Relaxed crystal structures

Sr2NiH6 (I4/mmm), relaxed in r2SCAN:
{"group": "I4/mmm", "cell": {"a": 3.704, "c": 14.164}, "sites": [["Sr", "4e", 0, 0, 0.3565], ["Ni", "2a", 0, 0, 0], ["H", "4c", 0, 0.5, 0], ["H", "4d", 0, 0.5, 0.25], ["H", "4e", 0, 0, 0.1086]]}

ThNi2H4 (P6/mmm), relaxed in r2SCAN:
{"group": "P6/mmm", "cell": {"a": 4.078, "c": 4.618}, "sites": [["Th", "1a", 0, 0, 0], ["Ni", "2d", "1/3", "2/3", 0.5], ["H", "4h", "1/3", "2/3", 0.1727]]}

La2Ni2InH5 (P4/mbm), relaxed in r2SCAN:
{"group": "P4/mbm", "cell": {"a": 7.453, "c": 4.75}, "sites": [["La", "4h", 0.1778, 0.6778, 0.5], ["Ni", "4g", 0.3627, 0.8627, 0], ["In", "2a", 0, 0, 0], ["H", "8k", 0.3821, 0.8821, 0.3147], ["H", "2b", 0, 0, 0.5]]}

UNi2H6 (P6/mmm), relaxed in r2SCAN:
{"group": "P6/mmm", "cell": {"a": 4.367, "c": 4.234}, "sites": [["U", "1a", 0, 0, 0], ["Ni", "2d", "1/3", "2/3", 0.5], ["H", "6i", 0.5, 0, 0.254]]}

UNi2H6 (P6/mmm), no spin, relaxed in r2SCAN:
{"group": "P6/mmm", "cell": {"a": 4.26, "c": 4.152}, "sites": [["U", "1a", 0, 0, 0], ["Ni", "2d", "1/3", "2/3", 0.5], ["H", "6i", 0.5, 0, 0.2355]]}

LuNi2H6 (P6/mmm), relaxed in r2SCAN:
{"group": "P6/mmm", "cell": {"a": 4.294, "c": 4.037}, "sites": [["Lu", "1a", 0, 0, 0], ["Ni", "2d", "1/3", "2/3", 0.5], ["H", "6i", 0.5, 0, 0.2433]]}

ScNi2H6 (P63/mcm), no spin, relaxed in r2SCAN:
{"group": "P6_3/mcm", "cell": {"a": 4.255, "c": 7.944}, "sites": [["Sc", "2a", 0, 0, 0.25], ["Ni", "4d", "1/3", "2/3", 0], ["H", "12k", 0.4582, 0, 0.1287]]}

ScCoNiH6 (P-6m2), relaxed in r2SCAN:
{"group": "P-6m2", "cell": {"a": 4.254, "c": 3.91}, "sites": [["Sc", "1a", 0, 0, 0], ["Ni", "1d", "1/3", "2/3", 0.5], ["Co", "1f", "2/3", "1/3", 0.5], ["H", "6n", 0.5047, 0.4953, 0.2367]]}

LuNi2H6 (Fm-3m), relaxed in r2SCAN:
{"group": "Fm-3m", "cell": {"a": 6.599}, "sites": [["Lu", "4a", 0, 0, 0], ["Ni", "8c", 0.25, 0.25, 0.25], ["H", "24d", 0, 0.25, 0.25]]}
